Relaxed crystal structures

HfRu2Te6 (R-3m), relaxed in r2SCAN+rVV10:
{"group": "R-3m", "cell": {"a": 3.978, "c": 54.109}, "sites": [["Hf", "3a", 0, 0, 0], ["Ru", "6c", 0, 0, 0.216], ["Te", "6c", 0, 0, 0.0908], ["Te", "6c", 0, 0, 0.3655], ["Te", "6c", 0, 0, 0.4729]]}

HfRu2Te6 (Pnnm), relaxed in r2SCAN+rVV10:
{"group": "Pnnm", "cell": {"a": 17.019, "b": 6.63, "c": 3.994}, "sites": [["Hf", "2a", 0, 0, 0], ["Ru", "4g", 0.3256, 0.9908, 0], ["Te", "4g", 0.0817, 0.3629, 0], ["Te", "4g", 0.3973, 0.3458, 0], ["Te", "4g", 0.2607, 0.6258, 0]]}

HfRu2Te6 (Pnnm), relaxed in r2SCAN+rVV10:
{"group": "Pnnm", "cell": {"a": 17.465, "b": 6.654, "c": 4.039}, "sites": [["Hf", "2a", 0, 0, 0], ["Ru", "4g", 0.3184, 0.6986, 0], ["Te", "4g", 0.0914, 0.3505, 0], ["Te", "4g", 0.3978, 0.3462, 0], ["Te", "4g", 0.2553, 0.0519, 0]]}

TiRu2Te6 (Pnnm), no spin, relaxed in r2SCAN+rVV10:
{"group": "Pnnm", "cell": {"a": 17.28, "b": 6.646, "c": 3.965}, "sites": [["Ti", "2a", 0, 0, 0], ["Ru", "4g", 0.3193, 0.6993, 0], ["Te", "4g", 0.086, 0.3415, 0], ["Te", "4g", 0.4007, 0.3534, 0], ["Te", "4g", 0.2582, 0.0556, 0]]}

HfRu2Te6 (Pnnm), relaxed in r2SCAN+rVV10:
{"group": "Pnnm", "cell": {"a": 5.539, "b": 20.334, "c": 4.015}, "sites": [["Hf", "2a", 0, 0, 0], ["Ru", "4g", 0.0004, 0.3263, 0], ["Te", "4g", 0.2275, 0.1298, 0], ["Te", "4g", 0.2176, 0.4433, 0], ["Te", "4g", 0.7816, 0.2128, 0]]}

HfRu2Te6 (Pnma), relaxed in r2SCAN+rVV10:
{"group": "Pnma", "cell": {"a": 40.526, "b": 4.043, "c": 5.406}, "sites": [["Hf", "4c", 0.041, 0.25, 0.2387], ["Ru", "4c", 0.1327, 0.75, 0.7163], ["Ru", "4c", 0.2104, 0.25, 0.2133], ["Te", "4c", 0.0123, 0.25, 0.748], ["Te", "4c", 0.0764, 0.75, 0.4774], ["Te", "4c", 0.1095, 0.25, 0.9891], ["Te", "4c", 0.1527, 0.25, 0.4339], ["Te", "4c", 0.1897, 0.75, 0.9356], ["Te", "4c", 0.2314, 0.75, 0.4944]]}

HfRu2Te6 (Pm), relaxed in r2SCAN+rVV10:
{"group": "Pm", "cell": {"a": 70.079, "b": 4.024, "c": 6.472, "beta": 93.68}, "sites": [["Hf", "1a", 0.6145, 0, 0.182], ["Hf", "1b", 0.6632, 0.5, 0.2829], ["Hf", "1a", 0.7123, 0, 0.3276], ["Hf", "1b", 0.7617, 0.5, 0.3658], ["Hf", "1a", 0.8112, 0, 0.4018], ["Hf", "1b", 0.8607, 0.5, 0.4389], ["Hf", "1a", 0.91, 0, 0.4801], ["Hf", "1b", 0.96, 0.5, 0.576], ["Ru", "1a", 0.0026, 0, -0.2209], ["Ru", "1b", 0.0397, 0.5, 0.3005], ["Ru", "1a", 0.078, 0, -0.1724], ["Ru", "1b", 0.1157, 0.5, 0.3538], ["Ru", "1a", 0.1536, 0, -0.1199], ["Ru", "1b", 0.1915, 0.5, 0.4064], ["Ru", "1a", 0.2293, 0, -0.0672], ["Ru", "1b", 0.2672, 0.5, 0.4591], ["Ru", "1a", 0.3051, 0, -0.0145], ["Ru", "1b", 0.3429, 0.5, 0.5118], ["Ru", "1a", 0.3808, 0, 0.0382], ["Ru", "1b", 0.4187, 0.5, 0.5645], ["Ru", "1a", 0.4565, 0, 0.0911], ["Ru", "1b", 0.4943, 0.5, 0.6175], ["Ru", "1a", 0.5326, 0, 0.1442], ["Ru", "1b", 0.5694, 0.5, 0.6722], ["Te", "1a", 0.0195, 0, 0.1479], ["Te", "1a", 0.9836, 0, 0.4056], ["Te", "1b", 0.0565, 0.5, -0.0568], ["Te", "1b", 0.023, 0.5, 0.6549], ["Te", "1a", 0.0945, 0, 0.2052], ["Te", "1a", 0.0613, 0, 0.4504], ["Te", "1b", 0.1324, 0.5, -0.001], ["Te", "1b", 0.0992, 0.5, 0.7088], ["Te", "1a", 0.1702, 0, 0.258], ["Te", "1a", 0.137, 0, 0.5021], ["Te", "1b", 0.2081, 0.5, 0.0516], ["Te", "1b", 0.1749, 0.5, 0.7613], ["Te", "1a", 0.2459, 0, 0.3107], ["Te", "1a", 0.2128, 0, 0.5548], ["Te", "1b", 0.2838, 0.5, 0.1043], ["Te", "1b", 0.2506, 0.5, 0.814], ["Te", "1a", 0.3217, 0, 0.3634], ["Te", "1a", 0.2885, 0, 0.6075], ["Te", "1b", 0.3595, 0.5, 0.1571], ["Te", "1b", 0.3264, 0.5, 0.8667], ["Te", "1a", 0.3974, 0, 0.4161], ["Te", "1a", 0.3642, 0, 0.6602], ["Te", "1b", 0.4353, 0.5, 0.2099], ["Te", "1b", 0.4021, 0.5, 0.9194], ["Te", "1a", 0.4731, 0, 0.4688], ["Te", "1a", 0.44, 0, 0.713], ["Te", "1b", 0.5111, 0.5, 0.2631], ["Te", "1b", 0.4779, 0.5, -0.0277], ["Te", "1a", 0.5488, 0, 0.5215], ["Te", "1a", 0.5157, 0, 0.7651], ["Te", "1b", 0.5882, 0.5, 0.3277], ["Te", "1b", 0.5537, 0.5, 0.0239], ["Te", "1a", 0.6437, 0, 0.5123], ["Te", "1b", 0.6952, 0.5, 0.5783], ["Te", "1a", 0.745, 0, 0.6182], ["Te", "1b", 0.7945, 0.5, 0.6548], ["Te", "1a", 0.8439, 0, 0.6912], ["Te", "1b", 0.8929, 0.5, 0.7319], ["Te", "1a", 0.94, 0, 0.7955], ["Te", "1b", 0.9823, 0.5, -0.0599], ["Te", "1a", 0.5912, 0, 0.8118], ["Te", "1b", 0.6332, 0.5, 0.9605], ["Te", "1a", 0.6799, 0, 0.0326], ["Te", "1b", 0.7288, 0.5, 0.075], ["Te", "1a", 0.778, 0, 0.1127], ["Te", "1b", 0.8275, 0.5, 0.1491], ["Te", "1a", 0.8772, 0, 0.1876], ["Te", "1b", 0.929, 0.5, 0.2521]]}

HfRu2Te6 (Pnnm), relaxed in r2SCAN+rVV10:
{"group": "Pnnm", "cell": {"a": 17.801, "b": 6.621, "c": 3.914}, "sites": [["Hf", "2a", 0, 0, 0], ["Ru", "4g", 0.1776, 0.0647, 0], ["Te", "4g", 0.4169, 0.7309, 0], ["Te", "4g", 0.1099, 0.7045, 0], ["Te", "4g", 0.2455, 0.4219, 0]]}

HfRu2Te6 (Pbca), relaxed in r2SCAN+rVV10:
{"group": "Pbca", "cell": {"a": 20.339, "b": 6.525, "c": 6.59}, "sites": [["Hf", "4a", 0, 0, 0], ["Ru", "8c", 0.3263, -0.0008, -0.0135], ["Te", "8c", 0.1318, 0.367, 0.3497], ["Te", "8c", 0.444, 0.3713, 0.3639], ["Te", "8c", 0.7895, 0.3719, 0.3878]]}

HfRu2Te6 (Pnnm), relaxed in r2SCAN+rVV10:
{"group": "Pnnm", "cell": {"a": 5.732, "b": 6.66, "c": 11.758}, "sites": [["Hf", "2a", 0, 0, 0], ["Ru", "4e", 0, 0, 0.3249], ["Te", "4g", 0.234, 0.3669, 0], ["Te", "8h", 0.2016, 0.3571, 0.3275]]}

HfRu2Te6 (Pmn21), relaxed in r2SCAN+rVV10:
{"group": "Pmn2_1", "cell": {"a": 4.022, "b": 70.122, "c": 6.462}, "sites": [["Hf", "2a", 0, 0.3278, 0.978], ["Hf", "2a", 0.5, 0.3763, 0.0423], ["Hf", "2a", 0, 0.4253, 0.0506], ["Hf", "2a", 0.5, 0.474, 0.0432], ["Ru", "2a", 0, 0.0189, -0.0036], ["Ru", "2a", 0.5, 0.0567, 0.4964], ["Ru", "2a", 0, 0.0945, -0.0036], ["Ru", "2a", 0.5, 0.1323, 0.4964], ["Ru", "2a", 0, 0.1701, -0.0033], ["Ru", "2a", 0.5, 0.2078, 0.4968], ["Ru", "2a", 0, 0.246, -0.0031], ["Ru", "2a", 0.5, 0.2827, 0.4994], ["Te", "2a", 0, 0.0355, 0.3628], ["Te", "2a", 0, 0.0023, 0.6299], ["Te", "2a", 0.5, 0.0733, 0.13], ["Te", "2a", 0.5, 0.0401, 0.8629], ["Te", "2a", 0, 0.1111, 0.3629], ["Te", "2a", 0, 0.0779, 0.6299], ["Te", "2a", 0.5, 0.1489, 0.1301], ["Te", "2a", 0.5, 0.1157, 0.8629], ["Te", "2a", 0, 0.1866, 0.3629], ["Te", "2a", 0, 0.1535, 0.63], ["Te", "2a", 0.5, 0.2245, 0.1307], ["Te", "2a", 0.5, 0.1914, 0.8631], ["Te", "2a", 0, 0.2622, 0.363], ["Te", "2a", 0, 0.2291, 0.6295], ["Te", "2a", 0.5, 0.3015, 0.1418], ["Te", "2a", 0.5, 0.267, 0.8621], ["Te", "2a", 0, 0.3045, 0.6237], ["Te", "2a", 0, 0.357, 0.2869], ["Te", "2a", 0.5, 0.3463, 0.7419], ["Te", "2a", 0.5, 0.4085, 0.3142], ["Te", "2a", 0, 0.393, 0.7792], ["Te", "2a", 0, 0.4586, 0.3132], ["Te", "2a", 0.5, 0.4413, 0.7822], ["Te", "2a", 0.5, 0.5085, 0.2969]]}

HfRu2Te6 (Pm), relaxed in r2SCAN+rVV10:
{"group": "Pm", "cell": {"a": 17.188, "b": 4.047, "c": 6.577, "beta": 82.94}, "sites": [["Hf", "1a", 0.633, 0, 0.7675], ["Hf", "1b", 0.8254, 0.5, 0.873], ["Ru", "1a", -0.007, 0, -0.0017], ["Ru", "1b", 0.1437, 0.5, 0.4478], ["Ru", "1a", 0.3011, 0, 0.8977], ["Ru", "1b", 0.4503, 0.5, 0.3498], ["Te", "1a", 0.0628, 0, 0.3323], ["Te", "1a", 0.9208, 0, 0.6618], ["Te", "1b", 0.2136, 0.5, 0.0575], ["Te", "1b", 0.0771, 0.5, 0.8357], ["Te", "1a", 0.3668, 0, 0.2418], ["Te", "1a", 0.2323, 0, 0.5542], ["Te", "1b", 0.5241, 0.5, 0.9682], ["Te", "1b", 0.3872, 0.5, 0.7337], ["Te", "1a", 0.5406, 0, 0.4448], ["Te", "1a", 0.7263, 0, 0.0892], ["Te", "1b", 0.7225, 0.5, 0.5537], ["Te", "1b", 0.9088, 0.5, 0.1999]]}

HfRuTe4 (P21/m), relaxed in r2SCAN+rVV10:
{"group": "P2_1/m", "cell": {"a": 12.732, "b": 3.851, "c": 6.61, "beta": 90.21}, "sites": [["Hf", "2e", 0.144, 0.25, -0.0021], ["Ru", "2e", 0.3539, 0.75, 0.0146], ["Te", "2e", 0.0439, 0.75, 0.2593], ["Te", "2e", 0.3119, 0.25, 0.2759], ["Te", "2e", 0.2142, 0.75, 0.7153], ["Te", "2e", 0.5442, 0.75, 0.1951]]}

HfRu2Te6 (P21/c), relaxed in r2SCAN+rVV10:
{"group": "P2_1/c", "cell": {"a": 6.741, "b": 41.581, "c": 6.762, "beta": 105.89}, "sites": [["Hf", "4e", 0.2388, 0.0696, 0.0118], ["Hf", "4e", 0.2538, 0.5258, 0.5047], ["Ru", "4e", 0.1055, 0.1345, 0.1393], ["Ru", "4e", 0.1004, 0.2115, 0.6478], ["Ru", "4e", 0.3998, 0.6362, 0.8485], ["Ru", "4e", 0.3988, 0.7114, 0.3512], ["Te", "4e", -0.0091, 0.2318, 0.2585], ["Te", "4e", 0.0169, 0.6156, 0.7486], ["Te", "4e", 0.0115, 0.022, 0.7355], ["Te", "4e", 0.0167, 0.5754, 0.2296], ["Te", "4e", 0.2121, 0.1911, 0.0361], ["Te", "4e", 0.2109, 0.1549, 0.5358], ["Te", "4e", 0.2899, 0.6918, 0.9613], ["Te", "4e", 0.2878, 0.6549, 0.4624], ["Te", "4e", 0.5024, 0.6156, 0.233], ["Te", "4e", 0.4926, 0.0224, 0.2682], ["Te", "4e", 0.5024, 0.5759, 0.7506], ["Te", "4e", 0.5097, 0.7321, 0.7405]]}

HfRu2Te6 (Pc), relaxed in r2SCAN+rVV10:
{"group": "Pc", "cell": {"a": 6.748, "b": 41.729, "c": 6.721, "beta": 105.84}, "sites": [["Hf", "2a", 0.998, 0.024, 0.748], ["Hf", "2a", -0.0016, 0.073, 0.2472], ["Hf", "2a", 0.9935, 0.1227, 0.7435], ["Hf", "2a", 0.0089, 0.167, 0.2375], ["Ru", "2a", 0.1364, 0.2316, 0.1046], ["Ru", "2a", 0.6483, 0.2333, 0.5994], ["Ru", "2a", 0.6447, 0.3084, 0.0994], ["Ru", "2a", 0.1455, 0.3085, 0.6004], ["Ru", "2a", 0.1448, 0.3851, 0.1001], ["Ru", "2a", 0.6451, 0.3852, 0.5998], ["Ru", "2a", 0.6449, 0.4617, 0.0999], ["Ru", "2a", 0.145, 0.4617, 0.6], ["Te", "2a", 0.7327, 0.0241, 0.0132], ["Te", "2a", 0.2631, 0.0241, 0.4837], ["Te", "2a", 0.7345, 0.0735, 0.513], ["Te", "2a", 0.2599, 0.074, 0.9806], ["Te", "2a", 0.7301, 0.1202, 0.0081], ["Te", "2a", 0.2674, 0.1202, 0.4894], ["Te", "2a", 0.2677, 0.1726, 0.9806], ["Te", "2a", 0.7461, 0.173, 0.4976], ["Te", "2a", 0.7478, 0.2128, 0.9825], ["Te", "2a", 0.264, 0.2127, 0.4975], ["Te", "2a", 0.5325, 0.252, 0.2102], ["Te", "2a", 0.0345, 0.252, 0.7113], ["Te", "2a", 0.0332, 0.288, 0.2111], ["Te", "2a", 0.5355, 0.2888, 0.7088], ["Te", "2a", 0.2554, 0.3287, 0.9902], ["Te", "2a", 0.7562, 0.329, 0.4894], ["Te", "2a", 0.7555, 0.3648, 0.9899], ["Te", "2a", 0.2557, 0.3649, 0.4902], ["Te", "2a", 0.5341, 0.4054, 0.2098], ["Te", "2a", 0.0344, 0.4054, 0.7101], ["Te", "2a", 0.0343, 0.4414, 0.2099], ["Te", "2a", 0.5343, 0.4415, 0.7099], ["Te", "2a", 0.2556, 0.482, 0.99], ["Te", "2a", 0.7556, 0.482, 0.49]]}
